Relaxed structures from a DFT study of CCCHCO adsorbed on Cu(111)

They can include metastable forms and reference structures, such as a clean host or a free molecule. Learned potentials proposed many of the starting structures, and made any amorphous part.

A slab (C4Cu64HO), relaxed in rev-vdW-DF2 with the first 32 atoms held:
70
Lattice="10.2041 0 0 -5.102 8.837 0 0 0 25" pbc="T T F"
Cu 1.276 0.736 6
Cu 3.826 0.736 6
Cu 6.378 0.736 6
Cu 8.929 0.736 6
Cu 0 2.946 6
Cu 2.551 2.946 6
Cu 5.102 2.946 6
Cu 7.653 2.946 6
Cu -1.276 5.155 6
Cu 1.275 5.155 6
Cu 3.826 5.155 6
Cu 6.378 5.155 6
Cu -2.551 7.364 6
Cu 0 7.364 6
Cu 2.551 7.364 6
Cu 5.102 7.364 6
Cu 0 0 8.083
Cu 2.551 0 8.083
Cu 5.102 0 8.083
Cu 7.653 0 8.083
Cu -1.276 2.209 8.083
Cu 1.275 2.209 8.083
Cu 3.826 2.209 8.083
Cu 6.378 2.209 8.083
Cu -2.551 4.418 8.083
Cu 0 4.418 8.083
Cu 2.551 4.418 8.083
Cu 5.102 4.418 8.083
Cu -3.827 6.628 8.083
Cu -1.276 6.628 8.083
Cu 1.276 6.628 8.083
Cu 3.826 6.628 8.083
Cu -0.037 1.495 10.13
Cu 1.239 3.687 10.13
Cu 3.798 3.691 10.143
Cu -0.035 5.906 10.143
Cu 2.518 5.906 10.14
Cu 1.249 8.121 10.136
Cu 3.799 8.121 10.133
Cu 2.541 1.473 10.168
Cu 5.083 1.475 10.156
Cu 7.597 1.476 10.176
Cu -1.308 3.719 10.159
Cu 6.353 3.708 10.171
Cu -2.586 5.906 10.18
Cu 5.089 5.893 10.18
Cu -3.842 8.105 10.161
Cu -1.303 8.115 10.154
Cu 1.211 0.775 12.186
Cu 3.768 0.822 12.249
Cu 8.903 0.764 12.202
Cu 7.632 2.946 12.178
Cu -0.044 2.971 12.205
Cu 2.493 2.974 12.201
Cu 5.047 2.985 12.178
Cu 1.253 5.134 12.186
Cu 3.763 5.169 12.209
Cu 0.035 7.3 12.157
Cu -2.635 7.398 12.242
Cu 2.55 7.372 12.178
Cu 5.032 7.405 12.195
Cu 6.386 0.791 12.348
Cu 6.277 5.134 12.308
Cu -1.313 5.188 12.278
C 0.047 8.832 13.583
C -2.264 6.033 13.894
C -0.824 8 14.021
O 7.014 5.249 14.276
C -1.83 7.194 14.57
H -2.318 7.479 15.51

A slab (C4Cu64HO), relaxed in rev-vdW-DF2 with the first 32 atoms held:
70
Lattice="10.2041 0 0 -5.102 8.837 0 0 0 25" pbc="T T F"
Cu 1.276 0.736 6
Cu 3.826 0.736 6
Cu 6.378 0.736 6
Cu 8.929 0.736 6
Cu 0 2.946 6
Cu 2.551 2.946 6
Cu 5.102 2.946 6
Cu 7.653 2.946 6
Cu -1.276 5.155 6
Cu 1.275 5.155 6
Cu 3.826 5.155 6
Cu 6.378 5.155 6
Cu -2.551 7.364 6
Cu 0 7.364 6
Cu 2.551 7.364 6
Cu 5.102 7.364 6
Cu 0 0 8.083
Cu 2.551 0 8.083
Cu 5.102 0 8.083
Cu 7.653 0 8.083
Cu -1.276 2.209 8.083
Cu 1.275 2.209 8.083
Cu 3.826 2.209 8.083
Cu 6.378 2.209 8.083
Cu -2.551 4.418 8.083
Cu 0 4.418 8.083
Cu 2.551 4.418 8.083
Cu 5.102 4.418 8.083
Cu -3.827 6.628 8.083
Cu -1.276 6.628 8.083
Cu 1.276 6.628 8.083
Cu 3.826 6.628 8.083
Cu 5.087 1.485 10.145
Cu -1.298 3.7 10.131
Cu 1.246 3.697 10.133
Cu 3.8 3.693 10.126
Cu 6.348 3.7 10.138
Cu -2.579 5.905 10.143
Cu 2.521 5.902 10.139
Cu 1.248 8.118 10.147
Cu -0.021 1.476 10.172
Cu 2.503 1.475 10.168
Cu 7.631 1.479 10.176
Cu -0.027 5.933 10.181
Cu 5.075 5.926 10.166
Cu -3.859 8.122 10.162
Cu -1.281 8.11 10.172
Cu 3.794 8.119 10.15
Cu 3.784 0.785 12.189
Cu 6.295 0.807 12.247
Cu 8.914 0.798 12.239
Cu -0.042 2.999 12.183
Cu 2.523 2.985 12.196
Cu 5.068 2.984 12.193
Cu 7.617 2.996 12.184
Cu 1.228 5.127 12.194
Cu 3.809 5.134 12.194
Cu -1.327 5.17 12.205
Cu 6.338 5.182 12.208
Cu 2.52 7.276 12.164
Cu -2.571 7.356 12.175
Cu 1.313 0.78 12.305
Cu 5.031 7.379 12.267
Cu -0.067 7.364 12.361
C 1.221 8.074 13.606
C 4.804 8.627 13.886
C 2.392 8.347 14.056
O 0.851 0.199 14.255
C 3.601 8.775 14.611
H 8.722 0.446 15.583

A slab (C4Cu64HO), relaxed in rev-vdW-DF2 with the first 32 atoms held:
70
Lattice="10.2041 0 0 -5.102 8.837 0 0 0 25" pbc="T T F"
Cu 1.276 0.736 6
Cu 3.826 0.736 6
Cu 6.378 0.736 6
Cu 8.929 0.736 6
Cu 0 2.946 6
Cu 2.551 2.946 6
Cu 5.102 2.946 6
Cu 7.653 2.946 6
Cu -1.276 5.155 6
Cu 1.275 5.155 6
Cu 3.826 5.155 6
Cu 6.378 5.155 6
Cu -2.551 7.364 6
Cu 0 7.364 6
Cu 2.551 7.364 6
Cu 5.102 7.364 6
Cu 0 0 8.083
Cu 2.551 0 8.083
Cu 5.102 0 8.083
Cu 7.653 0 8.083
Cu -1.276 2.209 8.083
Cu 1.275 2.209 8.083
Cu 3.826 2.209 8.083
Cu 6.378 2.209 8.083
Cu -2.551 4.418 8.083
Cu 0 4.418 8.083
Cu 2.551 4.418 8.083
Cu 5.102 4.418 8.083
Cu -3.827 6.628 8.083
Cu -1.276 6.628 8.083
Cu 1.276 6.628 8.083
Cu 3.826 6.628 8.083
Cu 2.525 1.49 10.148
Cu 7.621 1.491 10.143
Cu -1.306 3.705 10.144
Cu 1.252 3.703 10.145
Cu -0.031 5.912 10.138
Cu 5.072 5.909 10.147
Cu -1.302 8.113 10.132
Cu 1.241 8.113 10.133
Cu 3.798 8.118 10.148
Cu -0.029 1.494 10.152
Cu 5.069 1.508 10.169
Cu 3.811 3.703 10.171
Cu 6.335 3.704 10.168
Cu -2.602 5.902 10.174
Cu 2.544 5.898 10.175
Cu -3.854 8.116 10.152
Cu 3.773 0.727 12.194
Cu 6.353 0.727 12.192
Cu 1.24 0.77 12.22
Cu 8.89 0.769 12.22
Cu -0.036 2.977 12.22
Cu 2.482 2.956 12.186
Cu 7.651 2.956 12.181
Cu -1.305 5.183 12.203
Cu 1.226 5.183 12.205
Cu -2.581 7.404 12.203
Cu -0.038 7.381 12.209
Cu 2.505 7.403 12.206
Cu 5.065 7.447 12.196
Cu 5.064 2.86 12.286
Cu 3.763 5.228 12.281
Cu 6.364 5.234 12.274
C 5.061 4.507 13.569
C 5.098 3.518 14.376
C 5.17 1.446 15.596
C 5.142 2.785 15.566
O 5.193 0.291 15.703
H 5.155 3.282 16.543

A slab (C4Cu64HO), relaxed in rev-vdW-DF2 with the first 32 atoms held:
70
Lattice="10.2041 0 0 -5.102 8.837 0 0 0 25" pbc="T T F"
Cu 1.276 0.736 6
Cu 3.826 0.736 6
Cu 6.378 0.736 6
Cu 8.929 0.736 6
Cu 0 2.946 6
Cu 2.551 2.946 6
Cu 5.102 2.946 6
Cu 7.653 2.946 6
Cu -1.276 5.155 6
Cu 1.275 5.155 6
Cu 3.826 5.155 6
Cu 6.378 5.155 6
Cu -2.551 7.364 6
Cu 0 7.364 6
Cu 2.551 7.364 6
Cu 5.102 7.364 6
Cu 0 0 8.083
Cu 2.551 0 8.083
Cu 5.102 0 8.083
Cu 7.653 0 8.083
Cu -1.276 2.209 8.083
Cu 1.275 2.209 8.083
Cu 3.826 2.209 8.083
Cu 6.378 2.209 8.083
Cu -2.551 4.418 8.083
Cu 0 4.418 8.083
Cu 2.551 4.418 8.083
Cu 5.102 4.418 8.083
Cu -3.827 6.628 8.083
Cu -1.276 6.628 8.083
Cu 1.276 6.628 8.083
Cu 3.826 6.628 8.083
Cu -0.03 1.486 10.136
Cu 2.522 1.495 10.14
Cu 5.08 1.494 10.142
Cu 1.246 3.705 10.143
Cu 3.804 3.712 10.13
Cu 5.065 5.913 10.13
Cu -3.858 8.115 10.133
Cu 7.642 1.488 10.156
Cu -1.301 3.699 10.154
Cu 6.372 3.691 10.168
Cu -2.562 5.902 10.161
Cu -0.031 5.915 10.181
Cu 2.504 5.902 10.159
Cu -1.283 8.111 10.18
Cu 1.242 8.109 10.17
Cu 3.796 8.149 10.177
Cu 1.269 0.734 12.178
Cu 3.783 0.784 12.209
Cu 6.316 0.765 12.178
Cu 0.075 2.948 12.155
Cu 2.559 2.977 12.186
Cu 5.048 2.983 12.2
Cu 7.548 2.954 12.248
Cu -1.348 5.211 12.246
Cu 3.783 5.181 12.205
Cu 6.31 5.192 12.186
Cu -2.621 7.405 12.195
Cu 2.54 7.384 12.178
Cu 5.065 7.374 12.202
Cu 8.886 0.705 12.349
Cu 1.23 5.172 12.277
Cu -0.032 7.461 12.306
C -1.247 2.176 13.583
C 0.03 5.579 13.894
C -0.964 3.35 14.013
O 0.245 6.771 14.278
C -0.773 4.626 14.56
H -1.273 4.91 15.493

A slab (C4Cu64HO), relaxed in rev-vdW-DF2 with the first 32 atoms held:
70
Lattice="10.2041 0 0 -5.102 8.837 0 0 0 25" pbc="T T F"
Cu 1.276 0.736 6
Cu 3.826 0.736 6
Cu 6.378 0.736 6
Cu 8.929 0.736 6
Cu 0 2.946 6
Cu 2.551 2.946 6
Cu 5.102 2.946 6
Cu 7.653 2.946 6
Cu -1.276 5.155 6
Cu 1.275 5.155 6
Cu 3.826 5.155 6
Cu 6.378 5.155 6
Cu -2.551 7.364 6
Cu 0 7.364 6
Cu 2.551 7.364 6
Cu 5.102 7.364 6
Cu 0 0 8.083
Cu 2.551 0 8.083
Cu 5.102 0 8.083
Cu 7.653 0 8.083
Cu -1.276 2.209 8.083
Cu 1.275 2.209 8.083
Cu 3.826 2.209 8.083
Cu 6.378 2.209 8.083
Cu -2.551 4.418 8.083
Cu 0 4.418 8.083
Cu 2.551 4.418 8.083
Cu 5.102 4.418 8.083
Cu -3.827 6.628 8.083
Cu -1.276 6.628 8.083
Cu 1.276 6.628 8.083
Cu 3.826 6.628 8.083
Cu -0.036 1.495 10.144
Cu 5.076 1.484 10.149
Cu 7.624 1.486 10.134
Cu 1.247 3.691 10.148
Cu 6.349 3.699 10.134
Cu 2.525 5.911 10.139
Cu 5.073 5.907 10.133
Cu 3.8 8.119 10.125
Cu 2.519 1.505 10.173
Cu -1.293 3.708 10.176
Cu 3.774 3.685 10.182
Cu -2.571 5.919 10.181
Cu -0.027 5.902 10.152
Cu -3.834 8.109 10.168
Cu -1.307 8.105 10.166
Cu 1.228 8.112 10.165
Cu 1.219 0.739 12.186
Cu 8.87 0.747 12.189
Cu 3.811 0.781 12.179
Cu 6.339 0.754 12.208
Cu -0.058 2.889 12.248
Cu 7.593 2.947 12.185
Cu 5.078 2.956 12.213
Cu -1.362 5.168 12.246
Cu 1.328 5.233 12.16
Cu 3.833 5.193 12.195
Cu 6.311 5.154 12.184
Cu 2.539 7.418 12.189
Cu 5.043 7.386 12.195
Cu -2.644 7.433 12.308
Cu -0.008 7.361 12.27
Cu 2.543 2.945 12.36
C 1.291 3.705 13.61
C -0.98 6.561 13.878
C 0.433 4.571 14.016
O -1.902 7.352 14.263
C -0.558 5.396 14.562
H -1.036 5.132 15.513
